Relaxed structures from a DFT study of CH3N(CH2)CH3 adsorbed on W(110)

They can include metastable forms and reference structures, such as a clean host or a free molecule. Learned potentials proposed many of the starting structures, and made any amorphous part.

A slab (C3H8NW64), relaxed in rev-vdW-DF2 with the first 32 atoms held:
76
Lattice="10.9878 0 0 -3.6626 10.3594 0 0 0 25" pbc="T T F"
W 0 0 6
W 2.747 0 6
W 5.494 0 6
W 8.241 0 6
W -0.916 2.59 6
W 1.831 2.59 6
W 4.578 2.59 6
W 7.325 2.59 6
W -1.831 5.18 6
W 0.916 5.18 6
W 3.663 5.18 6
W 6.41 5.18 6
W -2.747 7.769 6
W 0 7.769 6
W 2.747 7.769 6
W 5.494 7.769 6
W 0.916 1.295 8.243
W 3.663 1.295 8.243
W 6.41 1.295 8.243
W 9.156 1.295 8.243
W 0 3.885 8.243
W 2.747 3.885 8.243
W 5.494 3.885 8.243
W 8.241 3.885 8.243
W -0.916 6.475 8.243
W 1.831 6.475 8.243
W 4.578 6.475 8.243
W 7.325 6.475 8.243
W -1.831 9.064 8.243
W 0.916 9.064 8.243
W 3.663 9.064 8.243
W 6.41 9.064 8.243
W 0.004 -0.001 10.484
W 5.5 0.004 10.481
W 8.242 0 10.489
W -0.914 2.589 10.491
W 1.83 2.589 10.484
W 4.578 2.59 10.49
W 7.326 2.591 10.494
W 0.912 5.178 10.491
W 3.665 5.179 10.483
W 6.409 5.179 10.491
W 9.158 5.172 10.486
W -2.744 7.766 10.493
W -0.002 7.772 10.498
W 2.738 7.778 10.49
W 5.495 7.771 10.482
W -0.904 10.353 10.496
W 3.661 1.306 12.643
W 1.864 6.443 12.639
W 7.304 6.467 12.646
W 3.662 9.065 12.645
W 0.923 1.29 12.653
W 6.414 1.296 12.653
W 9.162 1.293 12.658
W 0.003 3.895 12.661
W 2.75 3.879 12.658
W 5.498 3.881 12.662
W 8.249 3.887 12.661
W -0.899 6.474 12.693
W 4.58 6.477 12.656
W -1.854 9.056 12.677
W 6.419 9.054 12.653
W 0.942 9.052 12.763
C -0.832 8.13 14.504
H -0.864 7.045 14.825
N 0.493 8.71 14.937
H 1.402 6.797 15.14
H -1.655 8.595 15.094
H 3.286 0.257 15.271
C 1.316 7.746 15.7
H 2.321 8.162 15.847
C 0.311 9.921 15.776
H 4.947 0.051 15.907
H 0.841 7.534 16.676
H -0.109 9.638 16.758

A slab (C3H8NW64), relaxed in rev-vdW-DF2 with the first 32 atoms held:
76
Lattice="10.9878 0 0 -3.6626 10.3594 0 0 0 25" pbc="T T F"
W 0 0 6
W 2.747 0 6
W 5.494 0 6
W 8.241 0 6
W -0.916 2.59 6
W 1.831 2.59 6
W 4.578 2.59 6
W 7.325 2.59 6
W -1.831 5.18 6
W 0.916 5.18 6
W 3.663 5.18 6
W 6.41 5.18 6
W -2.747 7.769 6
W 0 7.769 6
W 2.747 7.769 6
W 5.494 7.769 6
W 0.916 1.295 8.243
W 3.663 1.295 8.243
W 6.41 1.295 8.243
W 9.156 1.295 8.243
W 0 3.885 8.243
W 2.747 3.885 8.243
W 5.494 3.885 8.243
W 8.241 3.885 8.243
W -0.916 6.475 8.243
W 1.831 6.475 8.243
W 4.578 6.475 8.243
W 7.325 6.475 8.243
W -1.831 9.064 8.243
W 0.916 9.064 8.243
W 3.663 9.064 8.243
W 6.41 9.064 8.243
W 2.757 0.001 10.483
W 5.495 0.001 10.486
W 1.83 2.589 10.491
W 4.578 2.59 10.495
W 7.325 2.588 10.486
W 10.069 2.591 10.486
W 0.918 5.178 10.489
W 3.663 5.181 10.491
W 6.412 5.17 10.483
W 9.153 5.179 10.487
W 0 7.773 10.487
W 2.744 7.772 10.486
W 5.502 7.766 10.488
W 8.231 7.777 10.493
W -3.657 10.353 10.488
W 4.59 10.351 10.493
W 0.914 1.309 12.637
W 9.155 1.315 12.639
W -0.87 6.442 12.646
W 4.564 6.471 12.636
W 3.643 9.059 12.639
W 3.661 1.282 12.656
W 6.411 1.294 12.655
W 0.006 3.882 12.664
W 2.752 3.881 12.663
W 5.505 3.891 12.656
W 8.247 3.905 12.662
W 1.836 6.47 12.664
W 7.348 6.476 12.678
W -1.825 9.043 12.678
W 0.899 9.052 12.662
W 6.391 9.078 12.768
C 7.668 8.173 14.453
H 7.629 7.111 14.83
H -2.332 8.563 14.832
N 6.54 8.969 15.001
H 0.444 0.312 15.264
H 5.345 7.242 15.256
C 5.571 8.178 15.787
C 6.961 10.143 15.791
H 9.768 0.464 15.901
H 4.644 8.757 15.895
H 5.992 7.948 16.782
H 7.316 9.82 16.787

A slab (C3H8NW64), relaxed in rev-vdW-DF2 with the first 32 atoms held:
76
Lattice="10.9878 0 0 -3.6626 10.3594 0 0 0 25" pbc="T T F"
W 0 0 6
W 2.747 0 6
W 5.494 0 6
W 8.241 0 6
W -0.916 2.59 6
W 1.831 2.59 6
W 4.578 2.59 6
W 7.325 2.59 6
W -1.831 5.18 6
W 0.916 5.18 6
W 3.663 5.18 6
W 6.41 5.18 6
W -2.747 7.769 6
W 0 7.769 6
W 2.747 7.769 6
W 5.494 7.769 6
W 0.916 1.295 8.243
W 3.663 1.295 8.243
W 6.41 1.295 8.243
W 9.156 1.295 8.243
W 0 3.885 8.243
W 2.747 3.885 8.243
W 5.494 3.885 8.243
W 8.241 3.885 8.243
W -0.916 6.475 8.243
W 1.831 6.475 8.243
W 4.578 6.475 8.243
W 7.325 6.475 8.243
W -1.831 9.064 8.243
W 0.916 9.064 8.243
W 3.663 9.064 8.243
W 6.41 9.064 8.243
W 2.745 0 10.489
W 8.23 0.006 10.496
W 10.984 0 10.484
W 1.83 2.588 10.482
W 4.587 2.581 10.491
W 7.327 2.587 10.497
W 10.069 2.593 10.493
W -1.833 5.187 10.486
W 0.916 5.18 10.491
W 3.66 5.18 10.483
W 6.414 5.182 10.491
W -2.748 7.77 10.491
W 0 7.768 10.494
W 2.747 7.77 10.49
W 5.496 7.771 10.485
W 1.825 10.356 10.481
W 3.663 1.294 12.646
W 0.02 3.892 12.646
W 5.461 3.916 12.639
W 3.664 9.052 12.643
W 0.906 1.305 12.654
W 9.18 1.302 12.674
W 2.746 3.882 12.656
W 8.223 3.885 12.693
W -0.924 6.472 12.661
W 1.827 6.478 12.663
W 4.575 6.479 12.658
W 7.322 6.464 12.661
W -1.837 9.067 12.658
W 0.911 9.062 12.653
W 6.403 9.069 12.653
W 6.383 1.307 12.763
C 8.15 2.225 14.499
H 8.186 3.307 14.827
N 6.831 1.64 14.937
H 8.98 1.756 15.08
H 5.915 3.55 15.152
H 4.047 10.097 15.261
C 6.008 2.599 15.707
C 7.017 0.426 15.769
H 5.004 2.18 15.857
H 2.383 10.292 15.897
H 6.485 2.807 16.683
H 7.435 0.705 16.754
